Relaxed structures from a DFT study of an O vacancy holding one H in amorphous In-Ga-Zn oxide (In:Ga:Zn = 1:4:1)

They can include metastable forms and reference structures, such as a clean host or a free molecule. Learned potentials proposed many of the starting structures, and made any amorphous part.

A periodic cell (Ga48HIn12O101Zn12, charge -1), relaxed in HSE06:
174
Lattice="12.821 0 0 0 12.821 0 0 0 12.821" pbc="T T T"
O 5.989 4.987 0.145
Ga 4.383 1.304 0.339
O 10.834 1.508 0.269
O 12.028 11.342 0.263
O 10.33 8.848 0.371
In 3.646 11.2 0.472
O 8.723 3.795 0.579
O 1.341 4.85 0.611
O 0.192 7.761 0.607
Ga 12.647 1.535 0.683
O 6.115 1.978 0.659
In 4.535 6.425 0.734
Ga 9.158 10.355 0.718
O 10.653 6.178 0.836
O 2.74 7.403 0.787
Zn 7.818 7.45 0.868
Ga 6.887 3.633 0.983
O 7.594 9.386 1.005
O 3.337 2.768 1.278
O 1.778 10.372 1.266
Ga 7.28 0.649 1.389
Ga 11.38 7.838 1.592
O 3.777 0.123 1.674
O 0.699 0.257 1.671
Ga 9.524 5.054 1.736
O 5.963 7.516 1.815
Ga 1.43 8.623 1.806
Ga 0.156 11.238 1.866
Zn 10.034 2.163 1.996
O 12.743 2.878 2.056
O 4.526 10.166 2.117
Ga 6.156 9.341 2.176
Ga 0.535 4.642 2.271
O 8.309 6.258 2.433
O 12.469 9.364 2.433
Zn 2.341 1.031 2.537
O 8.257 1.741 2.482
O 6.586 12.356 2.647
O 6.612 3.914 2.789
O 4.24 5.555 2.809
O 12.478 6.155 2.842
H 9.203 11.037 2.799
O 10.312 3.926 2.902
Zn 3.538 3.683 3.025
Zn 6.28 5.811 3.009
O 10.305 8.3 3.178
O 10.979 1.036 3.255
Ga 12.501 1.945 3.644
O 1.741 4.322 3.599
O 1.816 8.04 3.555
Ga 7.877 11.449 3.639
Zn 5.192 0.549 3.725
O 12.148 11.482 3.683
O 6.901 9.859 3.811
Ga 3.844 10.414 3.836
Ga 7.524 2.693 3.861
O 3.672 1.902 3.998
Ga 11.371 9.645 4.003
O 1.181 1.054 4.229
In 3.353 6.84 4.179
In 8.818 7.196 4.227
O 2.061 10.902 4.171
Ga 10.601 12.47 4.407
Ga 12.133 6.739 4.503
O 4.339 8.714 4.5
O 6.605 6.659 4.697
O 6.436 1.634 4.827
Ga 10.339 4.151 4.75
O 4.57 11.82 4.786
O 8.789 12.553 4.824
O 10.45 6.043 4.879
O 12.04 3.112 5.027
Ga 0.795 12.189 5.026
O 8.607 3.529 5.062
O 12.259 8.427 5.163
In 1.318 9.311 5.264
Zn 1.091 4.326 5.396
In 6.243 8.744 5.492
O 10.496 10.515 5.469
Ga 2.833 1.557 5.624
O 8.313 8.443 5.741
O 11.706 0.289 5.811
O 2.678 5.812 5.88
O 0.053 5.972 6.161
Ga 6.166 5.819 6.308
O 0.357 10.907 6.337
O 1.952 0.109 6.43
Zn 5.744 2.48 6.399
O 5.075 4.345 6.393
O 2.25 3.136 6.475
Ga 11.491 2.062 6.617
Ga 4.87 12.038 6.581
O 10.486 4.217 6.691
O 2.449 8.365 6.71
In 8.328 0.392 6.81
O 4.361 1.091 6.757
O 7.777 5.339 6.923
O 5.152 9.984 6.93
O 6.668 12.086 6.929
O 9.715 1.868 6.968
O 5.375 7.33 7.004
In 9.768 9.053 7.023
Ga 11.399 11.499 7.015
Ga 8.728 3.528 7.052
Ga 3.428 4.502 7.202
Ga 11.282 5.753 7.228
Ga 1.526 6.813 7.245
Ga 4.098 8.543 7.53
O 7.252 2.414 7.645
O 10.014 7 7.774
O 9.69 11.943 7.808
O 12.575 2.599 7.94
Ga 1.288 12.388 8.046
O 11.315 9.915 8.134
O 12.311 12.598 8.31
Zn 1.642 2.604 8.408
O 2.499 5.695 8.389
Ga 8.587 5.959 8.446
O 0.419 7.81 8.425
O 8.26 9.652 8.36
In 6.399 10.791 8.587
O 4.462 11.865 8.659
Zn 4.228 1.075 8.759
O 3.602 3.337 8.768
O 12.04 5.283 8.809
Ga 0.121 9.55 8.883
O 1.547 10.743 8.868
O 8.774 4.185 8.954
O 2.221 0.809 9.198
O 3.817 8.804 9.305
Ga 7.243 3.077 9.44
Ga 9.239 11.278 9.51
Ga 12.005 3.626 9.56
O 7.631 6.884 9.689
O 7.562 12.059 9.737
Ga 11.538 0.491 9.806
O 5.613 1.854 9.889
Zn 12.456 6.792 9.905
Ga 8.033 8.646 9.924
O 1.005 3.585 10.045
In 3.264 10.812 10.034
O 10.994 2.187 10.068
Ga 2.084 5.062 10.081
O 6.098 4.418 10.198
O 6.404 9.432 10.236
Ga 4.506 3.34 10.424
O 10.336 12.238 10.636
O 9.36 9.7 10.681
O 8.007 2.207 10.849
Ga 4.901 8.579 10.811
O 12.538 9.817 10.762
O 1.258 6.459 10.927
O 10.935 7.372 10.871
O 0.113 0.196 10.958
Ga 1.857 0.946 11.085
In 6.787 0.482 11.19
O 10.815 4.499 11.254
Ga 6.688 5.822 11.285
O 3.332 4.552 11.402
Ga 10.942 9.105 11.476
O 3.473 1.981 11.568
O 5.296 7.037 11.621
O 2.219 11.898 11.628
In 9.758 2.784 11.675
O 3.956 9.835 11.734
Ga 0.359 11.339 11.691
Ga 10.13 6.062 11.867
O 8.286 6.394 12.137
O 5.084 12.605 12.222
O 1.075 2.146 12.337
Zn 10.113 12.363 12.611
O 8.173 0.198 12.737
Ga 2.382 3.428 12.653
Ga 1.347 6.56 12.718

A periodic cell (Ga48HIn12O101Zn12, charge +1), relaxed in r2SCAN:
174
Lattice="12.821 0 0 0 12.821 0 0 0 12.821" pbc="T T T"
O 6.024 4.923 0.095
O 10.864 1.508 0.241
H 9.38 11.08 0.21
Ga 4.411 1.312 0.331
O 12.053 11.262 0.334
O 8.745 3.723 0.53
In 3.754 11.21 0.502
Ga 12.672 1.596 0.635
O 10.552 8.786 0.567
O 6.155 1.919 0.666
O 1.337 4.857 0.655
In 4.624 6.373 0.722
O 2.838 7.395 0.701
O 10.725 5.939 0.755
O 0.308 7.841 0.846
Zn 7.863 7.401 0.882
Ga 6.917 3.579 0.95
O 3.321 2.777 1.301
Ga 7.33 0.566 1.415
O 7.871 9.279 1.375
Ga 9.517 10.112 1.417
O 1.848 10.355 1.354
O 0.828 0.299 1.496
Ga 11.464 7.423 1.597
O 3.811 0.166 1.736
Ga 9.537 4.915 1.734
O 6.043 7.492 1.82
Ga 1.82 8.578 1.76
Ga 0.326 11.384 1.829
Zn 10.071 2.043 2.003
O 12.771 2.791 2.123
O 4.609 10.096 2.128
Ga 0.534 4.563 2.311
Ga 6.28 9.314 2.3
O 8.424 6.218 2.424
Zn 2.313 1.182 2.476
O 8.304 1.657 2.504
O 6.48 12.34 2.612
O 6.704 3.911 2.759
O 4.274 5.559 2.799
O 12.431 6.078 2.824
O 10.32 3.801 2.921
Zn 3.532 3.74 3.039
Zn 6.313 5.784 3.017
O 10.064 10.837 3.007
O 11.021 0.724 3.108
O 10.681 8.103 3.189
Zn 4.988 0.664 3.452
O 1.82 8.062 3.529
O 1.763 4.412 3.641
O 12.727 10.904 3.577
Ga 12.408 1.762 3.681
Ga 7.535 2.633 3.849
Ga 4.074 10.342 3.909
O 3.576 1.969 3.997
O 6.865 9.932 3.974
O 1.151 0.919 4.132
Ga 11.239 9.727 4.054
In 3.344 6.794 4.228
In 8.859 7.076 4.259
Ga 7.006 11.777 4.313
Ga 10.251 12.309 4.3
Ga 12.076 6.811 4.462
O 4.449 8.598 4.491
O 2.436 10.916 4.472
O 6.301 1.598 4.671
O 6.684 6.594 4.715
O 5.005 11.799 4.736
Ga 10.359 4.053 4.78
O 10.478 5.96 4.904
O 8.538 12.605 4.912
O 12.013 2.985 5.021
Ga 0.946 12.107 4.995
O 8.623 3.402 5.093
O 12.258 8.486 5.173
In 1.329 9.337 5.256
Zn 1.065 4.31 5.428
In 6.328 8.651 5.567
O 10.494 10.576 5.556
O 11.565 0.198 5.659
Ga 2.869 1.592 5.666
O 8.44 8.423 5.702
O 2.704 5.777 5.924
O 0.067 5.989 6.116
Zn 5.783 2.433 6.321
Ga 6.192 5.751 6.329
O 1.975 0.157 6.426
O 5.094 4.287 6.386
O 0.42 10.955 6.379
O 2.254 3.144 6.492
Ga 11.523 1.902 6.628
Ga 4.879 12.013 6.627
O 4.4 1.055 6.744
O 10.496 4.186 6.707
O 2.467 8.327 6.684
O 6.724 11.964 6.816
O 7.827 5.296 6.908
O 5.138 9.948 6.923
In 8.347 0.374 7.023
O 5.423 7.282 7.048
Ga 11.419 11.52 6.985
O 9.766 1.828 7.103
Ga 8.768 3.471 7.083
In 9.837 9.015 7.077
Ga 3.453 4.486 7.235
Ga 11.304 5.73 7.189
Ga 1.528 6.793 7.255
Ga 4.099 8.494 7.537
O 7.251 2.333 7.624
O 10.047 6.968 7.818
O 12.609 2.613 7.88
O 9.739 11.914 7.889
Ga 1.299 12.361 8.017
O 11.363 9.937 8.166
O 12.323 12.693 8.229
Zn 1.651 2.582 8.416
O 2.535 5.706 8.427
Ga 8.612 5.911 8.45
O 8.293 9.589 8.396
O 0.446 7.801 8.45
In 6.423 10.718 8.584
O 4.511 11.868 8.65
Zn 4.231 1.097 8.756
O 3.631 3.279 8.76
O 12.11 5.285 8.762
Ga 0.143 9.529 8.938
O 1.538 10.76 8.93
O 8.758 4.13 8.975
O 2.238 0.778 9.211
O 3.846 8.817 9.312
Ga 7.215 3.026 9.433
Ga 12.016 3.613 9.5
Ga 9.274 11.208 9.555
O 7.65 6.838 9.698
O 7.596 12.062 9.673
Ga 11.553 0.457 9.78
O 5.621 1.826 9.91
Zn 12.41 6.791 9.886
O 11.025 2.154 10.034
O 1.016 3.589 10.022
Ga 8.066 8.598 9.983
Ga 2.046 5.097 10.105
In 3.287 10.831 10.06
O 6.094 4.403 10.163
O 6.444 9.419 10.289
Ga 4.507 3.342 10.429
O 9.389 9.655 10.75
O 10.392 12.182 10.662
O 8.016 2.148 10.827
Ga 4.915 8.568 10.826
O 12.552 9.785 10.829
O 0.108 0.181 10.983
O 1.193 6.474 10.983
O 10.978 7.374 10.971
Ga 1.862 0.941 11.091
O 10.823 4.478 11.127
In 6.818 0.437 11.195
Ga 6.717 5.801 11.243
O 3.331 4.58 11.406
O 3.491 1.987 11.59
In 9.77 2.771 11.609
O 5.343 7.023 11.621
Ga 10.956 9.103 11.598
Ga 0.367 11.325 11.704
O 2.236 11.899 11.691
Ga 10.117 5.993 11.803
O 3.962 9.815 11.765
O 8.31 6.387 12.141
O 5.096 12.579 12.236
O 1.07 2.215 12.278
Ga 2.397 3.455 12.647
Zn 10.189 12.468 12.575
O 8.238 0.155 12.751
Ga 1.333 6.565 12.764

A periodic cell (Ga48HIn12O101Zn12, charge +1), relaxed in HSE06:
174
Lattice="12.821 0 0 0 12.821 0 0 0 12.821" pbc="T T T"
O 6.015 4.943 0.107
O 10.857 1.518 0.239
H 9.372 11.082 0.21
Ga 4.409 1.31 0.338
O 12.071 11.25 0.327
O 8.734 3.734 0.533
In 3.766 11.213 0.495
Ga 12.666 1.598 0.627
O 10.572 8.793 0.566
O 6.143 1.941 0.68
O 1.335 4.844 0.658
In 4.633 6.393 0.73
O 2.844 7.383 0.694
O 10.707 5.952 0.767
Zn 7.873 7.402 0.892
O 0.322 7.822 0.855
Ga 6.909 3.597 0.951
O 3.314 2.773 1.299
O 1.866 10.35 1.345
Ga 7.32 0.594 1.412
O 7.881 9.285 1.365
Ga 9.531 10.11 1.414
O 0.819 0.301 1.485
Ga 11.472 7.423 1.598
O 3.803 0.162 1.731
Ga 9.523 4.921 1.739
Ga 1.833 8.575 1.749
O 6.046 7.5 1.82
Ga 0.344 11.381 1.813
Zn 10.065 2.047 2.01
O 12.739 2.784 2.119
O 4.628 10.109 2.126
Ga 0.52 4.547 2.307
Ga 6.291 9.315 2.284
O 8.43 6.233 2.441
Zn 2.306 1.174 2.478
O 8.294 1.667 2.511
O 6.471 12.361 2.598
O 6.713 3.933 2.756
O 4.269 5.576 2.813
O 12.441 6.071 2.827
O 10.301 3.81 2.923
Zn 3.518 3.743 3.031
Zn 6.311 5.798 3.029
O 10.076 10.825 3.007
O 10.998 0.716 3.114
O 10.702 8.098 3.194
Zn 4.988 0.675 3.469
O 1.868 8.079 3.517
O 1.744 4.367 3.629
O 12.749 10.897 3.558
Ga 12.389 1.748 3.677
Ga 7.529 2.654 3.846
Ga 4.102 10.347 3.909
O 3.558 1.958 4.006
Ga 11.265 9.727 4.049
O 6.866 9.922 3.959
O 1.125 0.9 4.117
In 3.368 6.819 4.238
In 8.865 7.073 4.272
Ga 7.012 11.76 4.26
Ga 10.243 12.294 4.302
Ga 12.069 6.814 4.454
O 4.467 8.609 4.503
O 2.465 10.915 4.478
O 6.29 1.635 4.669
O 6.693 6.599 4.728
O 5.045 11.792 4.75
Ga 10.35 4.049 4.781
O 10.479 5.959 4.901
O 8.52 12.564 4.914
O 11.973 2.959 5.014
Ga 0.975 12.097 4.979
O 8.615 3.409 5.096
O 12.302 8.486 5.14
In 1.353 9.34 5.246
Zn 1.109 4.355 5.427
O 10.503 10.558 5.549
In 6.34 8.656 5.569
O 11.516 0.191 5.67
Ga 2.877 1.597 5.683
O 8.442 8.432 5.691
O 2.704 5.788 5.91
O 0.063 5.997 6.123
Zn 5.786 2.438 6.338
Ga 6.19 5.76 6.337
O 1.963 0.173 6.421
O 5.091 4.303 6.402
O 0.428 10.961 6.353
O 2.26 3.152 6.498
Ga 11.501 1.901 6.612
Ga 4.908 12.016 6.639
O 10.483 4.191 6.703
O 2.473 8.332 6.684
O 4.4 1.047 6.75
O 7.816 5.3 6.922
O 5.163 9.956 6.928
O 6.726 12.001 6.909
In 8.365 0.367 7.007
O 5.422 7.295 7.037
Ga 11.419 11.514 6.976
O 9.749 1.833 7.102
Ga 8.758 3.476 7.087
In 9.816 9.027 7.081
Ga 3.454 4.489 7.244
Ga 11.297 5.73 7.185
Ga 1.526 6.805 7.258
Ga 4.109 8.512 7.53
O 7.25 2.342 7.635
O 10.037 6.971 7.796
O 12.591 2.588 7.874
O 9.73 11.899 7.891
Ga 1.292 12.361 8.008
O 11.374 9.922 8.129
O 12.319 12.671 8.233
Zn 1.643 2.576 8.409
O 2.523 5.699 8.416
O 8.279 9.586 8.392
Ga 8.615 5.912 8.451
O 0.456 7.798 8.466
In 6.422 10.729 8.614
O 4.499 11.851 8.664
Zn 4.229 1.08 8.769
O 3.631 3.285 8.765
O 12.072 5.279 8.767
Ga 0.136 9.527 8.93
O 1.535 10.754 8.912
O 8.752 4.135 8.972
O 2.23 0.777 9.206
O 3.851 8.817 9.307
Ga 7.219 3.027 9.441
Ga 12.012 3.599 9.476
Ga 9.272 11.215 9.567
O 7.665 6.838 9.705
O 7.593 12.029 9.735
Ga 11.558 0.461 9.777
O 5.62 1.822 9.92
Zn 12.418 6.773 9.896
O 11.028 2.154 10.044
O 1.005 3.591 9.999
Ga 8.064 8.6 9.973
In 3.269 10.814 10.049
Ga 2.049 5.082 10.097
O 6.099 4.393 10.187
O 6.442 9.405 10.283
Ga 4.507 3.333 10.428
O 9.401 9.645 10.729
O 10.398 12.187 10.657
O 8.021 2.145 10.828
Ga 4.912 8.57 10.823
O 12.545 9.788 10.815
O 0.112 0.177 10.975
O 1.2 6.448 10.99
O 10.984 7.365 10.984
Ga 1.864 0.93 11.089
O 10.798 4.478 11.142
In 6.821 0.441 11.206
Ga 6.71 5.808 11.248
O 3.321 4.553 11.397
O 3.489 1.97 11.596
In 9.766 2.778 11.608
O 5.335 7.029 11.622
Ga 10.957 9.096 11.592
Ga 0.363 11.324 11.692
O 2.232 11.888 11.671
Ga 10.108 5.995 11.813
O 3.972 9.832 11.752
O 8.303 6.389 12.144
O 1.068 2.209 12.27
O 5.115 12.587 12.261
Ga 2.394 3.442 12.646
Zn 10.175 12.483 12.564
O 8.225 0.159 12.76
Ga 1.341 6.548 12.768

A periodic cell (Ga48HIn12O101Zn12, charge +1), relaxed in r2SCAN:
174
Lattice="12.821 0 0 0 12.821 0 0 0 12.821" pbc="T T T"
O 10.827 1.519 0.245
O 6.014 4.978 0.178
O 11.889 11.314 0.232
Ga 4.43 1.256 0.264
O 6.206 1.858 0.525
O 8.71 3.797 0.493
O 10.377 8.862 0.456
In 3.629 11.161 0.481
Ga 12.645 1.571 0.622
O 1.367 4.879 0.608
O 0.211 7.78 0.556
O 10.676 6.129 0.807
In 4.577 6.484 0.767
O 2.753 7.444 0.803
Zn 7.836 7.489 0.892
Ga 6.889 3.551 0.952
O 7.753 9.407 1.203
O 1.711 10.386 1.218
O 3.34 2.745 1.287
Ga 7.335 0.483 1.387
O 0.673 0.233 1.548
Ga 11.444 7.737 1.594
Ga 9.451 10.103 1.609
O 3.758 0.15 1.652
Ga 9.521 5.008 1.685
Ga 1.434 8.623 1.799
Ga 0.094 11.237 1.842
O 6.011 7.574 1.854
Zn 10.068 2.117 1.991
O 12.817 2.874 2.052
O 4.536 10.139 2.115
Ga 0.525 4.681 2.247
Ga 6.239 9.428 2.248
Zn 2.258 1.132 2.38
O 8.265 1.723 2.353
O 8.313 6.196 2.412
O 12.455 9.326 2.437
O 6.408 12.389 2.644
O 6.571 3.821 2.762
O 4.284 5.559 2.79
O 12.429 6.221 2.795
O 10.329 3.889 2.861
Zn 3.536 3.74 2.998
Zn 6.321 5.753 2.969
O 10.168 8.414 3.088
H 8.892 11.765 3.216
O 11.008 1.014 3.264
Zn 4.938 0.657 3.402
Ga 12.521 1.941 3.643
O 1.749 4.473 3.593
O 1.773 8.017 3.569
O 12.29 11.485 3.686
Ga 7.533 2.599 3.794
O 6.811 10.014 3.944
Ga 3.924 10.36 3.859
O 3.675 2.01 3.995
Ga 11.361 9.643 3.982
O 8.803 12.229 4.085
O 1.236 1.047 4.162
In 3.322 6.792 4.169
In 8.84 7.138 4.21
O 2.18 10.881 4.228
Ga 6.919 11.882 4.421
Ga 10.682 12.406 4.397
Ga 12.198 6.714 4.523
O 4.332 8.66 4.548
O 6.462 1.428 4.689
Ga 10.336 4.115 4.712
O 6.659 6.6 4.672
O 4.784 11.816 4.718
O 10.493 6.012 4.864
O 12.059 3.113 5.013
O 8.59 3.464 5.016
Ga 0.894 12.168 4.975
O 12.2 8.423 5.171
In 1.316 9.29 5.278
Zn 1.103 4.3 5.397
O 10.537 10.598 5.429
In 6.293 8.66 5.46
Ga 2.852 1.567 5.598
O 8.376 8.404 5.739
O 11.687 0.295 5.822
O 2.714 5.781 5.911
Zn 5.793 2.404 6.228
O 0.081 5.951 6.156
O 5.112 4.261 6.332
Ga 6.184 5.755 6.273
O 0.412 10.93 6.342
O 2.006 0.104 6.398
O 6.854 12.04 6.406
O 2.263 3.116 6.475
Ga 11.441 2.059 6.615
Ga 4.931 12.031 6.586
O 4.419 1.062 6.713
O 10.479 4.146 6.671
O 2.461 8.35 6.737
O 7.793 5.266 6.912
O 5.226 9.983 6.889
O 9.65 1.794 6.96
Ga 8.704 3.475 7.02
O 5.424 7.287 6.994
In 9.828 8.987 7.026
Ga 11.449 11.496 7.004
Ga 3.478 4.459 7.2
Ga 11.288 5.695 7.205
Ga 1.565 6.776 7.278
In 8.215 0.417 7.505
Ga 4.136 8.514 7.476
O 7.192 2.34 7.664
O 10.023 6.931 7.792
O 9.746 11.877 7.822
O 12.585 2.565 7.904
Ga 1.315 12.336 8
O 11.357 9.888 8.124
O 12.347 12.551 8.343
Zn 1.657 2.55 8.37
O 2.57 5.663 8.408
O 0.444 7.784 8.438
O 8.31 9.585 8.418
Ga 8.581 5.899 8.454
In 6.398 10.582 8.591
O 4.628 11.899 8.593
Zn 4.26 1.143 8.717
O 3.67 3.258 8.745
O 12.104 5.259 8.77
Ga 0.166 9.526 8.913
O 1.617 10.707 8.853
O 8.755 4.107 8.955
O 2.26 0.753 9.184
O 4.039 8.925 9.248
O 7.592 12.155 9.414
Ga 7.235 3.034 9.495
Ga 12.045 3.596 9.512
Ga 9.315 11.156 9.496
O 7.621 6.85 9.68
Ga 11.551 0.462 9.82
O 5.655 1.813 9.925
Zn 12.425 6.775 9.898
O 11.018 2.172 10.04
O 1.048 3.533 10
Ga 8.118 8.571 10.036
In 3.329 10.882 10.026
Ga 2.085 5.042 10.081
O 6.127 4.381 10.254
Ga 4.521 3.317 10.442
O 6.53 9.467 10.389
O 10.291 12.239 10.638
O 9.407 9.706 10.738
O 8.094 2.041 10.795
Ga 4.968 8.603 10.844
O 12.565 9.836 10.783
O 1.254 6.446 10.903
O 10.945 7.418 10.885
O 0.091 0.216 11.03
Ga 1.856 0.962 11.067
In 6.837 0.38 11.184
O 10.822 4.535 11.183
Ga 6.701 5.81 11.328
O 3.349 4.544 11.394
O 3.498 1.962 11.559
In 9.785 2.817 11.629
O 5.306 7.034 11.626
Ga 10.986 9.135 11.572
O 2.23 11.916 11.636
O 3.93 9.813 11.721
Ga 0.374 11.344 11.729
Ga 10.133 6.082 11.843
O 8.297 6.482 12.127
O 5.091 12.514 12.165
O 1.094 2.194 12.309
Zn 10.174 12.368 12.62
Ga 2.408 3.452 12.664
Ga 1.391 6.585 12.688
O 8.224 12.65 12.767

A periodic cell (Ga48HIn12O101Zn12, charge +1), relaxed in HSE06:
174
Lattice="12.821 0 0 0 12.821 0 0 0 12.821" pbc="T T T"
O 10.832 1.538 0.243
O 6 4.993 0.189
O 11.91 11.337 0.225
Ga 4.435 1.258 0.269
O 10.39 8.886 0.44
O 8.703 3.807 0.506
In 3.636 11.165 0.478
Ga 12.649 1.58 0.629
O 6.199 1.878 0.554
O 1.374 4.866 0.617
O 0.223 7.76 0.574
O 10.649 6.157 0.823
In 4.582 6.499 0.78
O 2.761 7.433 0.787
Zn 7.84 7.49 0.903
Ga 6.885 3.571 0.959
O 7.759 9.409 1.208
O 1.73 10.386 1.226
O 3.343 2.744 1.282
Ga 7.328 0.503 1.389
O 3.763 0.144 1.642
O 0.679 0.243 1.551
Ga 11.441 7.756 1.588
Ga 9.451 10.142 1.571
Ga 9.513 5.017 1.696
Ga 1.441 8.624 1.794
Ga 0.109 11.242 1.83
O 6.009 7.581 1.857
Zn 10.067 2.122 2.001
O 12.793 2.874 2.056
O 4.55 10.149 2.114
Ga 6.245 9.429 2.243
Ga 0.526 4.67 2.253
Zn 2.27 1.116 2.394
O 8.265 1.724 2.368
O 8.316 6.212 2.43
O 12.466 9.336 2.419
O 6.428 12.4 2.661
O 6.593 3.847 2.765
O 4.277 5.576 2.807
O 12.444 6.203 2.808
O 10.311 3.896 2.871
Zn 3.525 3.742 2.993
Zn 6.32 5.77 2.988
O 10.21 8.388 3.097
O 11.013 0.99 3.246
H 8.881 11.844 3.189
Zn 4.958 0.665 3.431
Ga 12.512 1.928 3.642
O 1.739 4.433 3.595
O 1.811 8.039 3.556
O 12.308 11.477 3.679
Ga 7.533 2.615 3.797
O 6.806 9.995 3.946
Ga 3.94 10.356 3.858
O 3.646 1.989 3.988
Ga 11.385 9.634 3.973
O 8.81 12.222 4.09
O 1.218 1.036 4.168
In 3.333 6.81 4.18
In 8.86 7.15 4.209
O 2.204 10.879 4.249
Ga 6.933 11.846 4.414
Ga 10.694 12.383 4.379
Ga 12.187 6.709 4.522
O 4.345 8.662 4.561
O 6.432 1.484 4.686
Ga 10.329 4.11 4.721
O 6.672 6.606 4.691
O 4.802 11.803 4.723
O 10.489 6.009 4.869
O 12.031 3.09 5.011
O 8.597 3.446 5.032
Ga 0.904 12.16 4.97
O 12.243 8.42 5.146
In 1.335 9.291 5.274
Zn 1.112 4.31 5.401
O 10.55 10.585 5.41
In 6.303 8.653 5.467
Ga 2.849 1.563 5.603
O 8.387 8.417 5.721
O 11.661 0.28 5.818
O 2.708 5.793 5.905
O 0.073 5.951 6.161
Zn 5.791 2.415 6.253
O 5.106 4.277 6.349
Ga 6.185 5.76 6.284
O 0.417 10.929 6.332
O 1.992 0.114 6.402
O 6.866 12.061 6.385
O 2.269 3.119 6.474
Ga 11.435 2.038 6.601
Ga 4.952 12.035 6.583
O 4.416 1.052 6.715
O 10.472 4.149 6.673
O 2.463 8.353 6.74
O 7.781 5.254 6.928
O 5.251 9.984 6.899
O 9.654 1.792 6.989
Ga 8.707 3.469 7.033
O 5.424 7.295 6.993
In 9.806 8.992 7.034
Ga 11.446 11.483 6.988
Ga 3.472 4.462 7.202
Ga 11.279 5.695 7.204
Ga 1.561 6.781 7.278
In 8.225 0.411 7.495
Ga 4.142 8.524 7.472
O 7.201 2.325 7.677
O 10.011 6.93 7.778
O 9.735 11.854 7.815
O 12.581 2.541 7.889
Ga 1.299 12.335 7.996
O 11.362 9.87 8.086
O 12.332 12.543 8.334
Zn 1.662 2.539 8.363
O 2.556 5.654 8.401
O 8.284 9.583 8.403
Ga 8.581 5.892 8.456
O 0.451 7.776 8.454
In 6.39 10.588 8.607
O 4.624 11.882 8.592
Zn 4.259 1.131 8.721
O 3.673 3.258 8.744
O 12.067 5.248 8.776
O 1.602 10.707 8.848
Ga 0.156 9.518 8.903
O 8.745 4.103 8.955
O 2.256 0.745 9.18
O 4.031 8.922 9.246
O 7.587 12.157 9.413
Ga 7.236 3.031 9.503
Ga 12.053 3.571 9.472
Ga 9.303 11.17 9.497
O 7.634 6.846 9.683
Ga 11.548 0.467 9.811
O 5.656 1.811 9.928
Zn 12.424 6.751 9.91
O 11.023 2.178 10.047
O 1.043 3.529 9.976
Ga 8.106 8.572 10.012
In 3.31 10.867 10.01
Ga 2.083 5.03 10.076
O 6.128 4.371 10.275
Ga 4.519 3.309 10.437
O 6.521 9.458 10.377
O 10.288 12.247 10.63
O 9.405 9.698 10.701
O 8.093 2.049 10.811
Ga 4.959 8.606 10.842
O 12.548 9.84 10.767
O 1.249 6.418 10.914
O 10.941 7.409 10.891
O 0.099 0.212 11
Ga 1.861 0.951 11.065
In 6.844 0.386 11.189
O 10.787 4.546 11.21
Ga 6.686 5.812 11.339
O 3.338 4.518 11.383
Ga 10.974 9.129 11.549
O 3.499 1.946 11.56
In 9.783 2.83 11.631
O 5.296 7.041 11.63
O 2.224 11.904 11.62
O 3.945 9.842 11.706
Ga 0.365 11.348 11.706
Ga 10.113 6.09 11.86
O 8.278 6.484 12.133
O 5.119 12.527 12.182
O 1.094 2.185 12.302
Zn 10.18 12.404 12.614
Ga 2.407 3.439 12.663
Ga 1.393 6.567 12.696
O 8.214 12.664 12.773
